Relaxed structures from a DFT study of these cases:
- a 2-atom Ti cluster on bare AlN(10-10)
- a single Ti adatom on bare AlN(10-10)
- a 3-atom Ti cluster on bare AlN(10-10)
- a 4-atom Ti cluster on bare AlN(10-10)

They can include metastable forms and reference structures, such as a clean host or a free molecule. Learned potentials proposed many of the starting structures, and made any amorphous part.

A slab (Al48N48Ti, net moment 2 μB), relaxed in r2SCAN+rVV10 with the first 48 atoms held:
97
Lattice="10.556 0 0 -4.6852 8.7729 0 0 0 27.4" pbc="T T F"
N 8.3 0.931 2
N 0.482 2.393 2
N 3.22 3.856 2
N 5.958 5.318 2
N -1.861 6.78 2
N 0.877 8.242 2
Al 1.306 0.851 2.201
Al 4.044 2.313 2.201
Al 6.782 3.775 2.201
Al -1.037 5.237 2.201
Al 1.701 6.699 2.201
Al 4.439 8.161 2.201
Al 6.656 0.716 2.763
N 3.024 0.928 2.84
Al -1.162 2.178 2.763
N 5.762 2.39 2.84
Al 1.576 3.64 2.763
N -2.057 3.853 2.84
Al 4.313 5.102 2.763
N 0.681 5.315 2.84
Al -3.505 6.564 2.763
N 3.419 6.777 2.84
Al -0.767 8.026 2.763
N -4.399 8.239 2.84
N 6.92 0.221 4.64
N -0.898 1.683 4.64
N 1.84 3.146 4.64
N 4.577 4.608 4.64
N -3.241 6.07 4.64
N -0.503 7.532 4.64
Al -0.01 0.019 4.68
Al 2.728 1.482 4.68
Al 5.466 2.944 4.68
Al -2.352 4.406 4.68
Al 0.386 5.868 4.68
Al 3.124 7.33 4.68
Al 5.277 0.003 5.512
N 1.644 0.218 5.535
Al 8.015 1.465 5.512
N 4.381 1.681 5.535
Al 0.197 2.927 5.512
N 7.119 3.143 5.535
Al 2.935 4.389 5.512
N -0.699 4.605 5.535
Al 5.672 5.852 5.512
N 2.039 6.067 5.535
Al -2.146 7.314 5.512
N 4.776 7.529 5.535
N 8.298 0.955 7.305
Al 4.091 2.193 7.322
N 0.46 2.41 7.344
Al 6.855 3.669 7.322
N 3.201 3.869 7.321
N 5.957 5.341 7.321
Al 1.75 6.585 7.342
N -1.863 6.808 7.344
Al 4.506 8.057 7.342
N 0.859 8.257 7.305
Al 1.378 0.738 7.365
Al -0.983 5.115 7.365
Al 4.283 5.159 8.138
Al 6.651 0.725 8.161
Al 9.354 2.19 8.226
N 5.754 2.405 8.154
Al 1.549 3.672 8.194
N 0.659 5.338 8.233
Al -3.517 6.604 8.194
N 3.406 6.8 8.181
Al -0.755 8.066 8.226
N -4.407 8.27 8.233
N 3.035 0.965 8.258
N 8.462 3.864 8.258
N 6.943 0.179 9.9
Al 5.462 2.951 9.89
N 1.862 3.11 10.047
N 4.58 4.602 9.96
N 7.332 6.032 10.046
Al 3.138 7.303 10.045
Al 0.012 0.005 10.116
Al 2.788 1.446 10.132
N 9.622 1.663 10.075
Al 8.2 4.338 10.132
Al 0.386 5.843 10.116
N -0.466 7.55 10.075
Al 0.128 3.025 10.686
Al 2.873 4.518 10.652
Al 5.6 5.974 10.653
Al -2.189 7.426 10.686
N 2.05 6.058 10.835
N 4.778 7.515 10.835
Al 5.387 0.022 10.916
N 1.676 0.206 10.877
Al 7.938 1.384 10.917
N 4.484 1.74 10.942
N 7.012 3.092 10.943
N -0.706 4.571 10.877
Ti 5.877 2.182 12.352

A slab (Al48N48Ti, net moment 2 μB), relaxed in r2SCAN+rVV10 with the first 48 atoms held:
97
Lattice="10.556 0 0 -4.6852 8.7729 0 0 0 27.4" pbc="T T F"
N 8.3 0.931 2
N 0.482 2.393 2
N 3.22 3.856 2
N 5.958 5.318 2
N -1.861 6.78 2
N 0.877 8.242 2
Al 1.306 0.851 2.201
Al 4.044 2.313 2.201
Al 6.782 3.775 2.201
Al -1.037 5.237 2.201
Al 1.701 6.699 2.201
Al 4.439 8.161 2.201
Al 6.656 0.716 2.763
N 3.024 0.928 2.84
Al -1.162 2.178 2.763
N 5.762 2.39 2.84
Al 1.576 3.64 2.763
N -2.057 3.853 2.84
Al 4.313 5.102 2.763
N 0.681 5.315 2.84
Al -3.505 6.564 2.763
N 3.419 6.777 2.84
Al -0.767 8.026 2.763
N -4.399 8.239 2.84
N 6.92 0.221 4.64
N -0.898 1.683 4.64
N 1.84 3.146 4.64
N 4.577 4.608 4.64
N -3.241 6.07 4.64
N -0.503 7.532 4.64
Al -0.01 0.019 4.68
Al 2.728 1.482 4.68
Al 5.466 2.944 4.68
Al -2.352 4.406 4.68
Al 0.386 5.868 4.68
Al 3.124 7.33 4.68
Al 5.277 0.003 5.512
N 1.644 0.218 5.535
Al 8.015 1.465 5.512
N 4.381 1.681 5.535
Al 0.197 2.927 5.512
N 7.119 3.143 5.535
Al 2.935 4.389 5.512
N -0.699 4.605 5.535
Al 5.672 5.852 5.512
N 2.039 6.067 5.535
Al -2.146 7.314 5.512
N 4.776 7.529 5.535
Al 1.355 0.736 7.342
N 8.298 0.959 7.344
Al 4.112 2.209 7.342
N 0.464 2.408 7.305
N 3.218 3.879 7.305
Al -0.989 5.117 7.322
N 5.936 5.335 7.344
Al 1.774 6.593 7.322
N -1.879 6.793 7.321
N 0.877 8.265 7.32
Al 6.853 3.663 7.364
Al 4.492 8.04 7.364
Al -0.798 8.084 8.138
Al 6.644 0.756 8.194
N 3.011 0.952 8.181
Al -1.15 2.217 8.226
N 5.754 2.422 8.233
Al 1.57 3.65 8.162
Al 4.274 5.114 8.227
N 0.673 5.33 8.153
Al 7.025 6.596 8.194
N 6.134 8.262 8.233
N -2.045 3.89 8.258
N 3.382 6.788 8.258
N 1.862 3.103 9.901
Al 0.38 5.877 9.888
N 6.936 0.184 10.046
Al 2.743 1.454 10.046
N -3.219 6.035 10.047
N -0.501 7.527 9.958
N -0.862 1.701 10.074
Al 5.488 2.929 10.116
Al -2.292 4.371 10.132
N 4.542 4.587 10.074
Al 3.12 7.262 10.131
Al 5.861 8.767 10.116
Al 5.205 0.124 10.656
Al 7.972 1.577 10.686
Al 5.603 5.95 10.686
Al -2.207 7.442 10.655
N 1.654 0.209 10.836
N 4.383 1.666 10.836
Al 0.306 2.944 10.917
N 7.152 3.131 10.878
Al 2.86 4.306 10.919
N -0.596 4.666 10.943
N 1.931 6.019 10.943
N 4.769 7.496 10.878
Ti 0.797 5.109 12.348

A slab (Al48N48Ti, net moment 2 μB), relaxed in PBEsol with the first 48 atoms held:
97
Lattice="10.556 0 0 -4.6852 8.7729 0 0 0 27.4" pbc="T T F"
N 8.3 0.931 2
N 0.482 2.393 2
N 3.22 3.856 2
N 5.958 5.318 2
N -1.861 6.78 2
N 0.877 8.242 2
Al 1.306 0.851 2.201
Al 4.044 2.313 2.201
Al 6.782 3.775 2.201
Al -1.037 5.237 2.201
Al 1.701 6.699 2.201
Al 4.439 8.161 2.201
Al 6.656 0.716 2.763
N 3.024 0.928 2.84
Al -1.162 2.178 2.763
N 5.762 2.39 2.84
Al 1.576 3.64 2.763
N -2.057 3.853 2.84
Al 4.313 5.102 2.763
N 0.681 5.315 2.84
Al -3.505 6.564 2.763
N 3.419 6.777 2.84
Al -0.767 8.026 2.763
N -4.399 8.239 2.84
N 6.92 0.221 4.64
N -0.898 1.683 4.64
N 1.84 3.146 4.64
N 4.577 4.608 4.64
N -3.241 6.07 4.64
N -0.503 7.532 4.64
Al -0.01 0.019 4.68
Al 2.728 1.482 4.68
Al 5.466 2.944 4.68
Al -2.352 4.406 4.68
Al 0.386 5.868 4.68
Al 3.124 7.33 4.68
Al 5.277 0.003 5.512
N 1.644 0.218 5.535
Al 8.015 1.465 5.512
N 4.381 1.681 5.535
Al 0.197 2.927 5.512
N 7.119 3.143 5.535
Al 2.935 4.389 5.512
N -0.699 4.605 5.535
Al 5.672 5.852 5.512
N 2.039 6.067 5.535
Al -2.146 7.314 5.512
N 4.776 7.529 5.535
Al 1.353 0.735 7.347
Al 4.113 2.209 7.347
N 0.462 2.408 7.309
N 3.219 3.881 7.309
Al -0.991 5.117 7.325
Al 1.776 6.595 7.325
N -1.88 6.794 7.324
N 0.876 8.267 7.324
N 8.296 0.96 7.351
Al 6.854 3.663 7.371
N 5.936 5.337 7.351
Al 4.492 8.039 7.371
Al -0.8 8.088 8.147
Al 6.641 0.753 8.213
N 3.008 0.957 8.19
Al -1.149 2.215 8.241
N 5.753 2.424 8.249
Al 1.573 3.644 8.175
Al 4.275 5.112 8.241
N 0.675 5.326 8.159
Al 7.029 6.597 8.213
N 6.133 8.264 8.249
N -2.045 3.892 8.273
N 3.38 6.789 8.273
N 1.865 3.099 9.917
Al 0.374 5.889 9.883
N -0.504 7.534 9.958
N 6.934 0.179 10.066
Al 2.748 1.445 10.057
N -0.859 1.702 10.091
Al 5.491 2.926 10.132
Al -2.292 4.367 10.144
N 4.539 4.586 10.091
N -3.214 6.034 10.066
Al 3.122 7.259 10.144
Al 5.863 8.762 10.132
Al 5.202 0.116 10.705
Al 7.972 1.575 10.705
Al 5.605 5.949 10.705
Al -2.198 7.439 10.705
N 1.651 0.216 10.872
N 4.38 1.673 10.872
N 7.152 3.135 10.912
N 4.764 7.498 10.912
Al 0.325 2.916 10.961
Al 2.873 4.276 10.963
N -0.591 4.678 10.978
N 1.917 6.019 10.979
Ti 0.777 5.139 12.302

A slab (Al48N48Ti, net moment 2 μB), relaxed in rev-vdW-DF2 with the first 48 atoms held:
97
Lattice="10.556 0 0 -4.6852 8.7729 0 0 0 27.4" pbc="T T F"
N 8.3 0.931 2
N 0.482 2.393 2
N 3.22 3.856 2
N 5.958 5.318 2
N -1.861 6.78 2
N 0.877 8.242 2
Al 1.306 0.851 2.201
Al 4.044 2.313 2.201
Al 6.782 3.775 2.201
Al -1.037 5.237 2.201
Al 1.701 6.699 2.201
Al 4.439 8.161 2.201
Al 6.656 0.716 2.763
N 3.024 0.928 2.84
Al -1.162 2.178 2.763
N 5.762 2.39 2.84
Al 1.576 3.64 2.763
N -2.057 3.853 2.84
Al 4.313 5.102 2.763
N 0.681 5.315 2.84
Al -3.505 6.564 2.763
N 3.419 6.777 2.84
Al -0.767 8.026 2.763
N -4.399 8.239 2.84
N 6.92 0.221 4.64
N -0.898 1.683 4.64
N 1.84 3.146 4.64
N 4.577 4.608 4.64
N -3.241 6.07 4.64
N -0.503 7.532 4.64
Al -0.01 0.019 4.68
Al 2.728 1.482 4.68
Al 5.466 2.944 4.68
Al -2.352 4.406 4.68
Al 0.386 5.868 4.68
Al 3.124 7.33 4.68
Al 5.277 0.003 5.512
N 1.644 0.218 5.535
Al 8.015 1.465 5.512
N 4.381 1.681 5.535
Al 0.197 2.927 5.512
N 7.119 3.143 5.535
Al 2.935 4.389 5.512
N -0.699 4.605 5.535
Al 5.672 5.852 5.512
N 2.039 6.067 5.535
Al -2.146 7.314 5.512
N 4.776 7.529 5.535
N 0.462 2.409 7.315
N 3.217 3.881 7.315
Al -0.989 5.115 7.333
Al 1.776 6.592 7.333
N -1.88 6.793 7.33
N 0.877 8.265 7.33
Al 1.354 0.734 7.353
N 8.296 0.958 7.354
Al 4.114 2.208 7.353
Al 6.855 3.661 7.377
N 5.937 5.337 7.354
Al 4.492 8.037 7.377
Al 6.643 0.751 8.223
N 3.01 0.954 8.202
Al 1.574 3.643 8.19
N 0.676 5.325 8.175
Al 7.029 6.593 8.223
Al -0.797 8.082 8.161
Al -1.15 2.212 8.251
N 5.755 2.423 8.259
N -2.044 3.89 8.285
Al 4.278 5.111 8.252
N 3.381 6.788 8.285
N 6.134 8.262 8.259
N 1.864 3.102 9.939
Al 0.381 5.875 9.912
N -0.501 7.527 9.985
N 6.936 0.177 10.082
Al 2.747 1.448 10.071
N -0.86 1.696 10.103
Al 5.492 2.924 10.149
N 4.545 4.583 10.104
N -3.213 6.033 10.082
Al 5.862 8.76 10.149
Al -2.289 4.365 10.167
Al 3.123 7.256 10.166
Al 5.206 0.113 10.73
Al 7.976 1.567 10.743
Al 5.61 5.94 10.743
Al -2.199 7.436 10.727
N 1.653 0.213 10.884
N 4.381 1.668 10.884
N 7.153 3.129 10.93
N 4.769 7.493 10.929
Al 0.322 2.909 10.986
Al 2.881 4.275 10.988
N -0.588 4.663 10.998
N 1.927 6.01 10.999
Ti 0.788 5.122 12.359

A slab (Al48N48Ti2), relaxed in r2SCAN+rVV10 with the first 48 atoms held:
98
Lattice="10.556 0 0 -4.6852 8.7729 0 0 0 27.4" pbc="T T F"
N 8.3 0.931 2
N 0.482 2.393 2
N 3.22 3.856 2
N 5.958 5.318 2
N -1.861 6.78 2
N 0.877 8.242 2
Al 1.306 0.851 2.201
Al 4.044 2.313 2.201
Al 6.782 3.775 2.201
Al -1.037 5.237 2.201
Al 1.701 6.699 2.201
Al 4.439 8.161 2.201
Al 6.656 0.716 2.763
N 3.024 0.928 2.84
Al -1.162 2.178 2.763
N 5.762 2.39 2.84
Al 1.576 3.64 2.763
N -2.057 3.853 2.84
Al 4.313 5.102 2.763
N 0.681 5.315 2.84
Al -3.505 6.564 2.763
N 3.419 6.777 2.84
Al -0.767 8.026 2.763
N -4.399 8.239 2.84
N 6.92 0.221 4.64
N -0.898 1.683 4.64
N 1.84 3.146 4.64
N 4.577 4.608 4.64
N -3.241 6.07 4.64
N -0.503 7.532 4.64
Al -0.01 0.019 4.68
Al 2.728 1.482 4.68
Al 5.466 2.944 4.68
Al -2.352 4.406 4.68
Al 0.386 5.868 4.68
Al 3.124 7.33 4.68
Al 5.277 0.003 5.512
N 1.644 0.218 5.535
Al 8.015 1.465 5.512
N 4.381 1.681 5.535
Al 0.197 2.927 5.512
N 7.119 3.143 5.535
Al 2.935 4.389 5.512
N -0.699 4.605 5.535
Al 5.672 5.852 5.512
N 2.039 6.067 5.535
Al -2.146 7.314 5.512
N 4.776 7.529 5.535
N 8.304 0.963 7.306
Al 4.082 2.194 7.326
Al 6.858 3.677 7.326
N 3.198 3.861 7.306
N 5.964 5.339 7.307
Al 1.729 6.579 7.308
Al 4.523 8.072 7.308
N 0.849 8.257 7.306
Al 1.372 0.737 7.381
N 0.473 2.424 7.362
Al -0.979 5.119 7.382
N -1.881 6.804 7.362
Al 6.634 0.757 8.137
Al 4.305 5.116 8.136
N 3.423 6.769 8.069
Al 9.364 2.206 8.235
N 5.747 2.419 8.155
Al 1.589 3.677 8.248
Al 7.013 6.575 8.246
Al -0.774 8.066 8.235
N 3.024 0.973 8.278
N 8.461 3.877 8.279
N 0.683 5.347 8.262
N 6.13 8.256 8.261
Al 3.138 7.305 9.774
N 6.948 0.169 9.855
Al 5.452 2.966 9.906
N 4.57 4.618 9.911
N 9.659 1.668 10.069
N 1.905 3.178 10.121
Al 0.402 5.846 10.128
N 7.251 6.033 10.121
N -0.49 7.521 10.067
Al 5.871 8.768 10.127
Al 2.783 1.468 10.168
Al 8.185 4.352 10.169
Al 0.158 3.038 10.706
Al -2.215 7.409 10.704
N 1.66 0.202 10.892
Al 7.981 1.37 10.89
N 4.513 1.682 10.931
N 7.04 3.037 10.939
N -0.695 4.582 10.893
Al 5.523 5.869 10.949
N 2.105 6.176 10.89
N 4.651 7.534 10.884
Al 0.689 8.753 10.888
Al 3.006 4.516 10.969
Ti 3.03 7.479 12.245
Ti 5.914 2.115 12.371

A slab (Al48N48Ti2, net moment 2 μB), relaxed in r2SCAN+rVV10 with the first 48 atoms held:
98
Lattice="10.556 0 0 -4.6852 8.7729 0 0 0 27.4" pbc="T T F"
N 8.3 0.931 2
N 0.482 2.393 2
N 3.22 3.856 2
N 5.958 5.318 2
N -1.861 6.78 2
N 0.877 8.242 2
Al 1.306 0.851 2.201
Al 4.044 2.313 2.201
Al 6.782 3.775 2.201
Al -1.037 5.237 2.201
Al 1.701 6.699 2.201
Al 4.439 8.161 2.201
Al 6.656 0.716 2.763
N 3.024 0.928 2.84
Al -1.162 2.178 2.763
N 5.762 2.39 2.84
Al 1.576 3.64 2.763
N -2.057 3.853 2.84
Al 4.313 5.102 2.763
N 0.681 5.315 2.84
Al -3.505 6.564 2.763
N 3.419 6.777 2.84
Al -0.767 8.026 2.763
N -4.399 8.239 2.84
N 6.92 0.221 4.64
N -0.898 1.683 4.64
N 1.84 3.146 4.64
N 4.577 4.608 4.64
N -3.241 6.07 4.64
N -0.503 7.532 4.64
Al -0.01 0.019 4.68
Al 2.728 1.482 4.68
Al 5.466 2.944 4.68
Al -2.352 4.406 4.68
Al 0.386 5.868 4.68
Al 3.124 7.33 4.68
Al 5.277 0.003 5.512
N 1.644 0.218 5.535
Al 8.015 1.465 5.512
N 4.381 1.681 5.535
Al 0.197 2.927 5.512
N 7.119 3.143 5.535
Al 2.935 4.389 5.512
N -0.699 4.605 5.535
Al 5.672 5.852 5.512
N 2.039 6.067 5.535
Al -2.146 7.314 5.512
N 4.776 7.529 5.535
Al 1.377 0.758 7.317
N 8.295 0.96 7.323
N 0.466 2.424 7.342
Al 6.847 3.657 7.348
N 3.188 3.873 7.334
N 5.95 5.323 7.301
Al 1.747 6.586 7.326
N -1.861 6.795 7.334
Al 4.489 8.06 7.292
N 0.862 8.271 7.331
Al 4.086 2.199 7.36
Al -0.955 5.122 7.37
N 6.163 8.216 8.109
Al 6.635 0.794 8.186
Al 9.36 2.233 8.235
N 5.73 2.428 8.206
N -2.07 3.896 8.227
Al 4.323 5.108 8.187
Al 7.041 6.533 8.193
N 3.42 6.79 8.158
Al -0.789 8.057 8.205
N 2.979 0.948 8.27
Al 1.549 3.674 8.251
N 0.696 5.369 8.28
Al 0.028 0 9.811
Al 3.083 7.366 9.874
N 6.901 0.227 9.98
N -0.865 1.627 10.015
N 4.618 4.604 9.981
N 7.282 6.046 10.035
Al 5.505 2.914 10.092
N 1.837 3.174 10.11
Al -2.325 4.356 10.121
N -0.504 7.52 10.079
Al 2.699 1.483 10.156
Al 0.432 5.84 10.171
Al 5.208 0.16 10.662
Al 2.964 4.501 10.741
Al -2.235 7.378 10.705
N 7.144 3.096 10.842
N 4.752 7.608 10.79
N 1.534 0.161 10.929
N 4.359 1.687 10.876
Al 0.113 2.985 10.933
N -0.676 4.604 10.881
Al 7.996 1.5 10.995
Al 5.679 5.784 11.027
N 2.189 6.151 11.001
Ti 10.257 0.249 12.282
Ti 3.796 7.124 12.383

A slab (Al48N48Ti2, net moment 2 μB), relaxed in r2SCAN+rVV10 with the first 48 atoms held:
98
Lattice="10.556 0 0 -4.6852 8.7729 0 0 0 27.4" pbc="T T F"
N 8.3 0.931 2
N 0.482 2.393 2
N 3.22 3.856 2
N 5.958 5.318 2
N -1.861 6.78 2
N 0.877 8.242 2
Al 1.306 0.851 2.201
Al 4.044 2.313 2.201
Al 6.782 3.775 2.201
Al -1.037 5.237 2.201
Al 1.701 6.699 2.201
Al 4.439 8.161 2.201
Al 6.656 0.716 2.763
N 3.024 0.928 2.84
Al -1.162 2.178 2.763
N 5.762 2.39 2.84
Al 1.576 3.64 2.763
N -2.057 3.853 2.84
Al 4.313 5.102 2.763
N 0.681 5.315 2.84
Al -3.505 6.564 2.763
N 3.419 6.777 2.84
Al -0.767 8.026 2.763
N -4.399 8.239 2.84
N 6.92 0.221 4.64
N -0.898 1.683 4.64
N 1.84 3.146 4.64
N 4.577 4.608 4.64
N -3.241 6.07 4.64
N -0.503 7.532 4.64
Al -0.01 0.019 4.68
Al 2.728 1.482 4.68
Al 5.466 2.944 4.68
Al -2.352 4.406 4.68
Al 0.386 5.868 4.68
Al 3.124 7.33 4.68
Al 5.277 0.003 5.512
N 1.644 0.218 5.535
Al 8.015 1.465 5.512
N 4.381 1.681 5.535
Al 0.197 2.927 5.512
N 7.119 3.143 5.535
Al 2.935 4.389 5.512
N -0.699 4.605 5.535
Al 5.672 5.852 5.512
N 2.039 6.067 5.535
Al -2.146 7.314 5.512
N 4.776 7.529 5.535
Al 1.367 0.74 7.337
N 8.297 0.95 7.318
Al 4.103 2.2 7.344
N 0.469 2.419 7.334
Al 6.844 3.668 7.343
N 3.207 3.873 7.314
N 5.945 5.339 7.313
Al 1.758 6.586 7.331
N -1.878 6.795 7.342
Al 4.501 8.05 7.329
N 0.865 8.26 7.322
Al -0.973 5.122 7.354
Al 6.641 0.768 8.172
N 3.005 0.948 8.221
Al 9.359 2.222 8.199
N 5.751 2.415 8.194
Al 1.577 3.672 8.203
N -2.073 3.891 8.228
Al 4.305 5.117 8.19
N 0.684 5.347 8.241
Al 7.018 6.568 8.219
N 3.406 6.792 8.202
Al -0.786 8.06 8.185
N 6.143 8.254 8.206
Al 0.049 0.036 10.009
N 6.925 0.203 9.975
N -0.888 1.666 10.019
N 1.859 3.13 10.031
N 4.601 4.573 9.958
Al 3.117 7.321 9.979
N -0.484 7.503 10.048
Al 2.74 1.445 10.091
Al 5.512 2.908 10.061
Al 8.211 4.359 10.119
Al 0.394 5.821 10.083
N 7.277 6.031 10.072
Al 5.226 0.14 10.667
Al 0.143 3.037 10.67
Al -2.221 7.398 10.672
N 4.385 1.681 10.838
N 7.139 3.092 10.848
N 4.789 7.534 10.782
N 1.647 0.184 10.87
Al 7.975 1.51 10.86
Al 3.024 4.314 10.888
N -0.678 4.591 10.88
Al 5.593 5.805 10.932
N 2.083 6.06 10.925
Ti 4.537 7.731 12.639
Ti 2.658 6.1 12.741

A slab (Al48N48Ti2, net moment 4 μB), relaxed in r2SCAN+rVV10 with the first 48 atoms held:
98
Lattice="10.556 0 0 -4.6852 8.7729 0 0 0 27.4" pbc="T T F"
N 8.3 0.931 2
N 0.482 2.393 2
N 3.22 3.856 2
N 5.958 5.318 2
N -1.861 6.78 2
N 0.877 8.242 2
Al 1.306 0.851 2.201
Al 4.044 2.313 2.201
Al 6.782 3.775 2.201
Al -1.037 5.237 2.201
Al 1.701 6.699 2.201
Al 4.439 8.161 2.201
Al 6.656 0.716 2.763
N 3.024 0.928 2.84
Al -1.162 2.178 2.763
N 5.762 2.39 2.84
Al 1.576 3.64 2.763
N -2.057 3.853 2.84
Al 4.313 5.102 2.763
N 0.681 5.315 2.84
Al -3.505 6.564 2.763
N 3.419 6.777 2.84
Al -0.767 8.026 2.763
N -4.399 8.239 2.84
N 6.92 0.221 4.64
N -0.898 1.683 4.64
N 1.84 3.146 4.64
N 4.577 4.608 4.64
N -3.241 6.07 4.64
N -0.503 7.532 4.64
Al -0.01 0.019 4.68
Al 2.728 1.482 4.68
Al 5.466 2.944 4.68
Al -2.352 4.406 4.68
Al 0.386 5.868 4.68
Al 3.124 7.33 4.68
Al 5.277 0.003 5.512
N 1.644 0.218 5.535
Al 8.015 1.465 5.512
N 4.381 1.681 5.535
Al 0.197 2.927 5.512
N 7.119 3.143 5.535
Al 2.935 4.389 5.512
N -0.699 4.605 5.535
Al 5.672 5.852 5.512
N 2.039 6.067 5.535
Al -2.146 7.314 5.512
N 4.776 7.529 5.535
Al 1.364 0.738 7.308
N 8.274 0.946 7.334
Al 4.108 2.206 7.336
N 0.474 2.413 7.319
N 3.224 3.889 7.335
Al -0.982 5.133 7.34
N 5.946 5.336 7.323
N -1.875 6.8 7.302
Al 4.495 8.045 7.338
N 0.869 8.261 7.323
Al 6.823 3.654 7.359
Al 1.781 6.594 7.359
Al 6.618 0.732 8.224
N 3.002 0.941 8.186
Al 9.359 2.231 8.155
Al 1.556 3.699 8.158
N 8.477 3.876 8.199
Al 4.329 5.143 8.238
N 0.674 5.346 8.201
Al -3.502 6.575 8.211
Al -0.787 8.029 8.195
N -4.397 8.263 8.19
N 5.717 2.4 8.268
N 3.435 6.818 8.27
Al 0.022 0.033 9.945
Al 2.703 1.463 9.942
N -0.889 1.68 9.981
N 1.849 3.14 9.996
N -3.216 6.048 9.976
N -0.508 7.494 9.965
N 6.912 0.193 10.078
Al 8.197 4.374 10.069
N 4.605 4.596 10.082
Al 0.413 5.853 10.069
Al 3.195 7.317 10.148
Al 5.433 2.878 10.153
Al 7.954 1.579 10.676
Al 0.125 3.065 10.652
Al 2.88 4.523 10.678
N -0.701 4.607 10.825
N 1.622 0.258 10.939
N 7.105 3.11 10.854
N 2.064 6.072 10.861
Al 0.528 8.732 10.866
N 4.254 1.585 10.97
Al 5.772 5.822 11.002
Al -2.082 7.172 10.992
N 4.894 7.614 10.98
Ti 3.017 0.573 12.444
Ti 6.258 7.976 12.444

A slab (Al48N48Ti2, net moment 2 μB), relaxed in r2SCAN+rVV10 with the first 48 atoms held:
98
Lattice="10.556 0 0 -4.6852 8.7729 0 0 0 27.4" pbc="T T F"
N 8.3 0.931 2
N 0.482 2.393 2
N 3.22 3.856 2
N 5.958 5.318 2
N -1.861 6.78 2
N 0.877 8.242 2
Al 1.306 0.851 2.201
Al 4.044 2.313 2.201
Al 6.782 3.775 2.201
Al -1.037 5.237 2.201
Al 1.701 6.699 2.201
Al 4.439 8.161 2.201
Al 6.656 0.716 2.763
N 3.024 0.928 2.84
Al -1.162 2.178 2.763
N 5.762 2.39 2.84
Al 1.576 3.64 2.763
N -2.057 3.853 2.84
Al 4.313 5.102 2.763
N 0.681 5.315 2.84
Al -3.505 6.564 2.763
N 3.419 6.777 2.84
Al -0.767 8.026 2.763
N -4.399 8.239 2.84
N 6.92 0.221 4.64
N -0.898 1.683 4.64
N 1.84 3.146 4.64
N 4.577 4.608 4.64
N -3.241 6.07 4.64
N -0.503 7.532 4.64
Al -0.01 0.019 4.68
Al 2.728 1.482 4.68
Al 5.466 2.944 4.68
Al -2.352 4.406 4.68
Al 0.386 5.868 4.68
Al 3.124 7.33 4.68
Al 5.277 0.003 5.512
N 1.644 0.218 5.535
Al 8.015 1.465 5.512
N 4.381 1.681 5.535
Al 0.197 2.927 5.512
N 7.119 3.143 5.535
Al 2.935 4.389 5.512
N -0.699 4.605 5.535
Al 5.672 5.852 5.512
N 2.039 6.067 5.535
Al -2.146 7.314 5.512
N 4.776 7.529 5.535
Al 1.365 0.737 7.343
N 8.286 0.958 7.332
Al 4.106 2.205 7.343
N 0.469 2.411 7.315
N 3.207 3.876 7.313
Al -0.981 5.125 7.331
N 5.94 5.334 7.343
Al 1.763 6.587 7.329
N -1.873 6.799 7.324
Al 4.5 8.052 7.335
N 0.873 8.26 7.317
Al 6.846 3.661 7.355
Al 6.62 0.76 8.198
N 3.011 0.954 8.195
Al -1.163 2.211 8.202
N 5.746 2.43 8.227
Al 1.568 3.655 8.192
N -2.053 3.887 8.246
Al 4.279 5.105 8.221
N 0.666 5.33 8.203
Al -3.524 6.598 8.187
N 3.408 6.792 8.202
Al -0.781 8.08 8.174
N 6.137 8.259 8.223
N 6.93 0.205 10.015
N -0.883 1.666 10.03
N 1.863 3.111 9.96
Al 0.377 5.859 9.981
Al 3.184 7.349 10
N -0.501 7.513 9.979
Al 2.776 1.447 10.061
Al 5.472 2.896 10.119
Al 8.215 4.359 10.091
N 4.54 4.568 10.073
N -3.221 6.043 10.052
Al 5.87 8.756 10.092
Al 7.957 1.576 10.671
Al 5.596 5.935 10.676
Al -2.2 7.456 10.667
N 1.645 0.224 10.839
N 2.054 6.075 10.771
Al 5.238 0.047 10.867
N 4.4 1.631 10.853
Al 0.284 2.849 10.883
N 7.139 3.129 10.881
Al 2.852 4.341 10.942
N -0.649 4.596 10.936
N 4.777 7.496 10.872
Ti 1.831 6.296 12.623
Ti -0.026 4.634 12.744
